Relaxed structures: Rb2PdCl4F2

In Rb2PdCl4F2, one Rb atom in 8 was replaced by K, Cs or Ba. All runs used one cell of 36 atoms, in which the atoms and the lattice relaxed.

Rb2PdCl4F2 (C2/m), relaxed in r2SCAN:
{"group": "C2/m", "cell": {"a": 11.813, "b": 6.801, "c": 6.929, "beta": 125.55}, "sites": [["Cl", "8j", 0.025, 0.2401, 0.2602], ["F", "4i", 0.1989, 0, 0.1493], ["Pd", "2a", 0, 0, 0], ["Rb", "4i", 0.2486, 0, 0.7884]]}

Rb2PdCl4F2 (C2/m), relaxed in PBEsol:
{"group": "C2/m", "cell": {"a": 11.735, "b": 6.742, "c": 6.868, "beta": 125.1}, "sites": [["Cl", "8j", 0.0239, 0.2406, 0.2594], ["F", "4i", 0.1991, 0, 0.1484], ["Pd", "2a", 0, 0, 0], ["Rb", "4i", 0.2484, 0, 0.7858]]}

Rb2PdCl4F2 (C2/m), relaxed in HSE06:
{"group": "C2/m", "cell": {"a": 11.967, "b": 6.936, "c": 7.035, "beta": 124.97}, "sites": [["Cl", "8j", 0.0269, 0.2343, 0.2558], ["F", "4i", 0.1926, 0, 0.1358], ["Pd", "2a", 0, 0, 0], ["Rb", "4i", 0.2483, 0, 0.7877]]}

Rb2PdCl4F2 (C2/m), relaxed in HSE12:
{"group": "C2/m", "cell": {"a": 11.938, "b": 6.921, "c": 7.019, "beta": 124.98}, "sites": [["Cl", "8j", 0.0271, 0.2342, 0.2559], ["F", "4i", 0.1922, 0, 0.1352], ["Pd", "2a", 0, 0, 0], ["Rb", "4i", 0.2484, 0, 0.7882]]}

K substituting for Rb in Rb2PdCl4F2 (C2/m), 1 in 8, relaxed in r2SCAN:
36
Lattice="-3.9734 6.7964 5.6667 3.9734 6.7964 -5.6667 -7.774 -6.7964 -5.5263" pbc="T T T"
Pd -3.793 0 -11.171
Cl -4.52 1.623 -9.679
Cl -1.258 1.739 -7.1
Cl -1.126 5.014 -7.052
K -4.054 0 -6.73
F -3.673 3.478 -6.428
Pd -1.92 3.382 -5.605
Pd -7.737 0 -5.537
F -0.164 3.286 -4.784
F -5.971 0 -4.732
F -6.002 6.796 -4.699
Rb -5.66 -3.42 -4.367
Rb -5.66 3.42 -4.367
Rb 0.23 6.796 -4.421
Cl -2.713 1.747 -4.164
Cl -8.483 -1.628 -4.061
Cl -8.483 1.628 -4.061
Cl -2.599 5.018 -4.104
Cl -2.599 8.574 -4.104
Cl -8.493 5.174 -4.012
Cl 0.73 1.629 -1.464
Cl 0.785 5.164 -1.48
Cl 0.785 8.429 -1.48
Cl -5.099 1.782 -1.385
Cl -5.232 5.058 -1.434
Rb -2.111 3.412 -1.156
Rb -2.111 10.181 -1.156
Rb -7.966 0 -1.083
F -1.754 0 -0.79
F -7.647 3.318 -0.761
F -1.723 6.796 -0.831
Pd -5.894 3.414 0.061
F -4.137 3.511 0.882
Rb -3.779 6.796 1.213
Cl -6.686 5.05 1.503
Cl -3.243 5.167 4.203

K substituting for Rb in Rb2PdCl4F2 (C2/m), 1 in 8, relaxed in PBEsol:
36
Lattice="-3.919 6.7393 5.6285 3.919 6.7393 -5.6285 -7.7563 -6.7393 -5.5512" pbc="T T T"
Pd -3.83 0 -11.158
Cl -4.555 1.612 -9.679
Cl -1.272 1.721 -7.077
Cl -1.15 4.974 -7.035
K -4.055 0 -6.746
F -3.689 3.44 -6.419
Pd -7.723 0 -5.565
Pd -1.937 3.354 -5.597
F -5.958 0 -4.761
F -0.181 3.266 -4.776
F -5.986 6.739 -4.723
Rb -5.657 -3.39 -4.367
Rb -5.657 3.39 -4.367
Rb 0.195 6.739 -4.392
Cl -2.721 1.73 -4.163
Cl -8.464 -1.618 -4.101
Cl -8.464 1.618 -4.101
Cl -2.618 4.98 -4.111
Cl -8.474 5.127 -4.05
Cl -2.618 8.499 -4.111
Cl 0.728 1.619 -1.451
Cl 0.777 5.118 -1.472
Cl 0.777 8.361 -1.472
Cl -5.069 1.765 -1.406
Cl -5.191 5.019 -1.449
Rb -2.096 3.383 -1.18
Rb -2.096 10.095 -1.18
Rb -7.917 0 -1.14
F -1.753 0 -0.791
F -7.608 3.299 -0.791
F -1.725 6.739 -0.831
Pd -5.856 3.386 0.032
F -4.1 3.473 0.852
Rb -3.757 6.739 1.208
Cl -6.64 5.009 1.465
Cl -3.191 5.12 4.178

K substituting for Rb in Rb2PdCl4F2 (C2/m), 1 in 8, relaxed in HSE06:
36
Lattice="-3.9914 6.9294 5.7731 3.9914 6.9294 -5.7731 -7.9072 -6.9294 -5.6989" pbc="T T T"
Pd -3.911 0 -11.448
Cl -4.603 1.616 -9.955
Cl -1.344 1.807 -7.238
Cl -1.227 5.066 -7.2
K -4.14 0 -6.908
F -3.736 3.522 -6.515
Pd -7.869 0 -5.718
Pd -1.977 3.442 -5.742
F -6.097 0 -4.964
F -0.215 3.361 -4.972
F -6.135 6.929 -4.916
Rb -5.76 -3.489 -4.491
Rb -5.76 3.489 -4.491
Rb 0.199 6.929 -4.518
Cl -2.725 1.818 -4.287
Cl -8.574 -1.622 -4.236
Cl -8.574 1.622 -4.236
Cl -2.627 5.073 -4.242
Cl -8.595 5.313 -4.182
Cl 0.694 1.623 -1.464
Cl -5.336 5.123 -1.465
Cl 0.744 5.305 -1.495
Cl 0.744 8.554 -1.495
Cl -5.218 1.863 -1.426
Rb -8.078 0 -1.165
Rb -2.144 3.48 -1.203
Rb -2.144 10.379 -1.203
F -1.727 6.929 -0.785
F -1.76 0 -0.741
F -7.727 3.408 -0.742
Pd -5.969 3.487 0.031
F -4.207 3.568 0.801
Rb -3.815 6.929 1.231
Cl -6.618 1.856 1.531
Cl -6.717 5.111 1.486
Cl -3.297 5.306 4.309

K substituting for Rb in Rb2PdCl4F2 (C2/m), 1 in 8, relaxed in HSE12:
36
Lattice="-3.9838 6.9158 5.76 3.9838 6.9158 -5.76 -7.887 -6.9158 -5.6823" pbc="T T T"
Pd -3.898 0 -11.417
Cl -4.587 1.612 -9.928
Cl -1.335 1.804 -7.216
Cl -1.231 5.055 -7.185
K -4.127 0 -6.886
F -3.724 3.504 -6.494
Pd -7.849 0 -5.702
Pd -1.971 3.436 -5.727
F -6.083 0 -4.955
F -0.214 3.366 -4.962
F -6.121 6.916 -4.904
Rb -5.744 -3.481 -4.481
Rb -5.744 3.481 -4.481
Rb 0.198 6.916 -4.511
Cl -2.709 1.816 -4.272
Cl -8.549 -1.618 -4.223
Cl -8.549 1.618 -4.223
Cl -2.623 5.063 -4.234
Cl -8.571 5.303 -4.168
Cl 0.691 1.619 -1.46
Cl -5.318 5.112 -1.456
Cl 0.738 5.295 -1.494
Cl 0.738 8.537 -1.494
Cl -5.215 1.86 -1.425
Rb -8.064 0 -1.158
Rb -2.141 3.472 -1.197
Rb -2.141 10.36 -1.197
F -1.722 6.916 -0.779
F -1.754 0 -0.735
F -7.707 3.411 -0.734
Pd -5.954 3.48 0.033
F -4.198 3.55 0.798
Rb -3.802 6.916 1.228
Cl -6.606 1.853 1.526
Cl -6.692 5.1 1.488
Cl -3.293 5.296 4.3

Cs substituting for Rb in Rb2PdCl4F2 (C2/m), 1 in 8, relaxed in r2SCAN:
36
Lattice="-3.9867 6.8189 5.6888 3.9867 6.8189 -5.6888 -7.9262 -6.8189 -5.6349" pbc="T T T"
Cl -4.717 1.647 -9.916
Cl -1.12 1.818 -7.096
Cs -4.078 0 -6.872
F -3.699 3.347 -6.475
Pd -1.943 3.44 -5.65
F -6.229 0 -4.77
F -0.191 3.543 -4.824
F -6.198 6.819 -4.808
Rb 0.162 6.819 -4.492
Rb -5.78 -3.391 -4.444
Rb -5.78 3.391 -4.444
Cl -2.75 5.065 -4.206
Cl -8.704 5.172 -4.228
Cl -8.704 -1.639 -4.147
Cl -8.704 1.639 -4.147
Cl -2.622 1.81 -4.14
Cl -5.251 -1.751 -1.468
Cl 0.759 1.638 -1.488
Cl -5.251 1.751 -1.468
Cl 0.681 5.183 -1.462
Cl 0.681 8.454 -1.462
Cl -5.107 5.001 -1.407
Rb -8.127 0 -1.17
Rb -2.145 3.392 -1.192
Rb -2.145 10.246 -1.192
F -1.753 0 -0.891
F -7.686 3.472 -0.786
F -1.8 6.819 -0.815
Pd -5.93 3.379 0.039
Pd -0.048 6.819 0.016
F -4.178 3.276 0.865
Rb -3.791 6.819 1.24
Cl -6.736 1.754 1.483
Cl -6.609 5.008 1.549
Cl -3.228 5.181 4.2
Pd -3.998 6.819 5.653

Cs substituting for Rb in Rb2PdCl4F2 (C2/m), 1 in 8, relaxed in PBEsol:
36
Lattice="-3.9332 6.7579 5.6497 3.9332 6.7579 -5.6497 -7.8854 -6.7579 -5.642" pbc="T T T"
Cl -4.721 1.636 -9.891
Cl -1.14 1.795 -7.074
Cs -4.07 0 -6.874
F -3.707 3.324 -6.462
Pd -1.953 3.406 -5.636
F -6.185 0 -4.775
F -0.201 3.496 -4.809
F -6.153 6.758 -4.821
Rb 0.139 6.758 -4.454
Rb -5.758 -3.362 -4.432
Rb -5.758 3.362 -4.432
Cl -8.658 -1.628 -4.164
Cl -8.658 1.628 -4.164
Cl -2.749 5.021 -4.2
Cl -8.654 5.122 -4.242
Cl -2.638 1.786 -4.144
Cl -5.202 -1.733 -1.476
Cl 0.753 1.626 -1.478
Cl -5.202 1.733 -1.476
Cl -5.073 4.963 -1.425
Cl 0.684 5.133 -1.446
Cl 0.684 8.383 -1.446
Rb -8.057 0 -1.211
Rb -2.126 3.361 -1.21
Rb -2.126 10.154 -1.21
F -1.753 0 -0.883
F -7.641 3.433 -0.812
F -1.793 6.758 -0.814
Pd -5.886 3.352 0.014
Pd -0.043 6.758 0.019
F -4.135 3.262 0.841
Rb -3.766 6.758 1.232
Cl -6.682 1.737 1.449
Cl -6.571 4.972 1.506
Cl -3.18 5.132 4.171
Pd -3.942 6.758 5.615

Cs substituting for Rb in Rb2PdCl4F2 (C2/m), 1 in 8, relaxed in HSE06:
36
Lattice="-4.0153 6.9575 5.8054 4.0153 6.9575 -5.8054 -8.0342 -6.9575 -5.7862" pbc="T T T"
Cl -4.747 1.638 -10.176
Cl -1.339 5.137 -7.292
Cl -1.207 1.9 -7.243
Cs -4.152 0 -7.046
F -3.746 3.431 -6.558
Pd -1.985 3.515 -5.785
F -6.331 0 -4.967
F -0.227 3.607 -5.01
F -6.291 6.957 -5.027
Rb -5.857 -3.459 -4.557
Rb -5.857 3.459 -4.557
Rb 0.16 6.957 -4.586
Cl -8.762 5.32 -4.371
Cl -8.777 -1.631 -4.285
Cl -8.777 1.631 -4.285
Cl -2.632 1.89 -4.277
Cl -2.747 5.133 -4.331
Cl 0.717 1.629 -1.505
Cl -5.354 1.821 -1.487
Cl 0.646 5.33 -1.457
Cl 0.646 8.585 -1.457
Cl -5.222 5.058 -1.437
Rb -8.222 0 -1.226
Rb -2.177 3.458 -1.229
Rb -2.177 10.457 -1.229
F -1.759 0 -0.836
F -7.761 3.527 -0.753
F -1.806 6.957 -0.755
Pd -6 3.443 0.02
Pd -0.048 6.957 0.025
F -4.242 3.351 0.795
Rb -3.837 6.957 1.257
Cl -6.762 1.825 1.474
Cl -6.647 5.068 1.528
Cl -3.298 5.328 4.3
Pd -4.022 6.957 5.764

Cs substituting for Rb in Rb2PdCl4F2 (C2/m), 1 in 8, relaxed in HSE12:
36
Lattice="-4.0089 6.9443 5.7945 4.0089 6.9443 -5.7945 -8.0202 -6.9443 -5.7746" pbc="T T T"
Cl -4.738 1.631 -10.146
Cl -1.165 1.896 -7.202
Cs -4.12 0 -7.015
F -3.734 3.352 -6.538
Pd -1.982 3.511 -5.776
F -6.319 0 -4.968
F -0.233 3.679 -5.014
F -6.287 6.944 -5.009
Rb -5.846 -3.447 -4.555
Rb -5.846 3.447 -4.555
Rb 0.136 6.944 -4.593
Cl -2.785 5.125 -4.352
Cl -8.747 5.313 -4.352
Cl -8.758 -1.628 -4.285
Cl -8.758 1.628 -4.285
Cl -2.574 1.897 -4.244
Cl -5.399 -1.825 -1.514
Cl 0.713 1.625 -1.491
Cl -5.399 1.825 -1.514
Cl 0.647 5.323 -1.46
Cl 0.647 8.566 -1.46
Cl -5.173 5.048 -1.408
Rb -8.236 0 -1.229
Rb -2.169 3.443 -1.215
Rb -2.169 10.445 -1.215
F -1.755 0 -0.82
F -1.795 6.944 -0.757
F -7.743 3.593 -0.743
Pd -5.991 3.434 0.018
Pd -0.044 6.944 0.018
F -4.242 3.265 0.781
Rb -3.805 6.944 1.26
Cl -6.794 1.819 1.442
Cl -6.583 5.047 1.55
Cl -3.295 5.319 4.303
Pd -4.018 6.944 5.764

Ba substituting for Rb in Rb2PdCl4F2 (C2/m), 1 in 8, spin-polarized, relaxed in r2SCAN:
36
Lattice="-3.9614 6.7696 5.6674 3.9614 6.7696 -5.6674 -7.7096 -6.7696 -5.4988" pbc="T T T"
Pd -3.752 0 -11.087
Cl -4.494 1.628 -9.551
Cl -1.11 1.632 -7.064
Ba -3.943 0 -6.708
F -3.674 3.056 -6.438
Pd -1.919 3.292 -5.608
Pd -7.612 0 -5.534
F -5.798 0 -4.773
F -0.173 3.429 -4.785
F -5.955 6.77 -4.597
Rb 0.119 6.77 -4.469
Rb -5.632 -3.451 -4.331
Rb -5.632 3.451 -4.331
Cl -2.721 4.963 -4.162
Cl -2.623 1.645 -4.09
Cl -8.382 -1.65 -4.045
Cl -8.382 1.65 -4.045
Cl -8.455 5.141 -3.884
Cl -5.191 -1.821 -1.455
Cl -5.191 1.821 -1.455
Cl 0.878 5.122 -1.529
Cl 0.878 8.417 -1.529
Cl 0.732 1.646 -1.424
Cl -5.071 5.137 -1.397
Rb -2.097 3.38 -1.157
Rb -2.097 10.159 -1.157
Rb -7.974 0 -1.088
F -7.635 3.713 -0.771
F -1.655 6.77 -0.842
F -1.765 0 -0.735
Pd -5.88 3.477 0.059
F -4.134 3.34 0.883
Rb -3.641 6.77 1.294
Cl -6.683 1.807 1.506
Cl -6.584 5.125 1.577
Cl -3.23 5.123 4.243

Ba substituting for Rb in Rb2PdCl4F2 (C2/m), 1 in 8, spin-polarized, relaxed in PBEsol:
36
Lattice="-3.9044 6.6962 5.6167 3.9044 6.6962 -5.6167 -7.678 -6.6962 -5.5051" pbc="T T T"
Pd -3.776 0 -11.025
Cl -4.507 1.609 -9.496
Cl -1.126 1.595 -7.031
Ba -3.935 0 -6.689
F -3.687 2.99 -6.427
Pd -1.937 3.244 -5.594
Pd -7.57 0 -5.544
F -5.764 0 -4.769
F -0.195 3.396 -4.766
F -5.92 6.696 -4.595
Rb 0.076 6.696 -4.423
Rb -5.62 -3.414 -4.32
Rb -5.62 3.414 -4.32
Cl -2.743 4.906 -4.164
Cl -8.349 -1.638 -4.075
Cl -8.349 1.638 -4.075
Cl -2.635 1.61 -4.089
Cl -8.412 5.087 -3.88
Cl -5.158 -1.807 -1.477
Cl -5.158 1.807 -1.477
Cl 0.899 5.065 -1.513
Cl 0.899 8.327 -1.513
Cl 0.725 1.633 -1.398
Cl -5.03 5.101 -1.414
Rb -2.083 3.345 -1.181
Rb -2.083 10.048 -1.181
Rb -7.914 0 -1.139
F -1.639 6.696 -0.858
F -7.592 3.706 -0.81
F -1.764 0 -0.712
Pd -5.842 3.452 0.023
F -4.099 3.3 0.851
Rb -3.611 6.696 1.283
Cl -6.648 1.79 1.453
Cl -6.539 5.087 1.528
Cl -3.179 5.063 4.219
